Relaxed point defects in Nb3AlC2 (P63/mmc)

Each is one defect in a periodic cell, named by the atoms that it adds and removes. Nearby atoms may have rearranged, and its site needn't be the most stable one. Unless it was free, the lattice is the bulk crystal's, which may come from another functional.

One interstitial Li atom (Al18C36LiNb54), relaxed in r2SCAN with the lattice free:
109
Lattice="4.6798 8.1057 0 4.6798 -8.1057 0 0 0 -19.2097" pbc="T T T"
Nb 3.126 -5.387 -19.183
Nb 6.241 0.008 -19.183
Nb 4.676 2.718 -19.183
C 4.685 -4.487 -17.885
C 3.121 -1.788 -17.895
C 6.241 -1.792 -17.885
C 1.561 0.914 -17.895
C 4.676 0.912 -17.88
C 7.806 0.912 -17.88
C 3.117 3.618 -17.885
C 6.241 3.622 -17.88
C 4.681 6.318 -17.895
Nb 6.241 -3.589 -16.653
Nb 1.561 -0.887 -16.656
Nb 4.684 -6.292 -16.647
Nb 3.122 -3.586 -16.647
Nb 4.679 -0.889 -16.647
Nb 7.803 -0.889 -16.647
Nb 3.118 1.814 -16.647
Nb 6.241 1.815 -16.638
Nb 4.68 4.52 -16.647
Al 3.126 -5.387 -14.412
Al 6.241 -5.386 -14.412
Al 1.561 -2.682 -14.412
Al 4.685 -2.69 -14.412
Al 7.797 -2.69 -14.412
Al 0.007 0.01 -14.412
Al 3.116 0.01 -14.412
Al 6.241 0.008 -14.412
Al 4.676 2.718 -14.412
Nb 4.684 -6.292 -12.178
Nb 3.122 -3.586 -12.178
Nb 6.241 -3.589 -12.171
Nb 1.561 -0.887 -12.169
Nb 4.679 -0.889 -12.178
Nb 7.803 -0.889 -12.178
Nb 3.118 1.814 -12.178
Nb 6.241 1.815 -12.187
Nb 4.68 4.52 -12.178
C 4.685 -4.487 -10.94
C 3.121 -1.788 -10.93
C 6.241 -1.792 -10.94
C 1.561 0.914 -10.93
C 4.676 0.912 -10.944
C 7.806 0.912 -10.944
C 3.117 3.618 -10.94
C 6.241 3.622 -10.944
C 4.681 6.318 -10.93
Nb 4.685 -8.094 -9.606
Nb 3.126 -5.387 -9.641
Nb 6.241 -5.393 -9.61
Nb 1.561 -2.684 -9.606
Nb 4.678 -2.687 -9.61
Nb 7.804 -2.687 -9.61
Nb 3.117 0.012 -9.606
Nb 6.241 0.008 -9.641
Nb 4.676 2.718 -9.641
C 4.687 -6.291 -8.296
C 3.124 -3.584 -8.296
C 6.241 -3.589 -8.276
C 1.561 -0.887 -8.274
C 4.678 -0.892 -8.296
C 7.804 -0.892 -8.296
C 3.115 1.815 -8.296
C 6.241 1.815 -8.349
C 4.678 4.522 -8.296
Nb 4.705 0.928 -7.102
Nb 7.776 0.928 -7.102
Nb 6.241 3.588 -7.102
Nb 4.673 -4.494 -7.044
Nb 3.119 -1.786 -7.015
Nb 6.241 -1.779 -7.044
Nb 1.561 0.912 -7.015
Nb 3.129 3.612 -7.044
Nb 4.683 6.319 -7.015
Al 6.241 -5.358 -4.807
Al 4.709 -2.705 -4.807
Al 7.773 -2.705 -4.807
Li 1.561 -0.887 -4.807
Al 6.241 0.042 -4.807
Al 3.479 0.22 -4.807
Al 9.003 0.22 -4.807
Al 4.706 2.701 -4.807
Al 7.776 2.701 -4.807
Al 6.241 5.004 -4.807
Nb 4.673 -4.494 -2.571
Nb 3.119 -1.786 -2.6
Nb 6.241 -1.779 -2.571
Nb 1.561 0.912 -2.6
Nb 3.129 3.612 -2.571
Nb 4.683 6.319 -2.6
Nb 4.705 0.928 -2.512
Nb 7.776 0.928 -2.512
Nb 6.241 3.588 -2.512
C 4.687 -6.291 -1.318
C 3.124 -3.584 -1.318
C 6.241 -3.589 -1.338
C 1.561 -0.887 -1.341
C 4.678 -0.892 -1.318
C 7.804 -0.892 -1.318
C 3.115 1.815 -1.318
C 6.241 1.815 -1.266
C 4.678 4.522 -1.318
Nb 4.685 -8.094 -0.008
Nb 6.241 -5.393 -0.005
Nb 1.561 -2.684 -0.008
Nb 4.678 -2.687 -0.005
Nb 7.804 -2.687 -0.005
Nb 3.117 0.012 -0.008
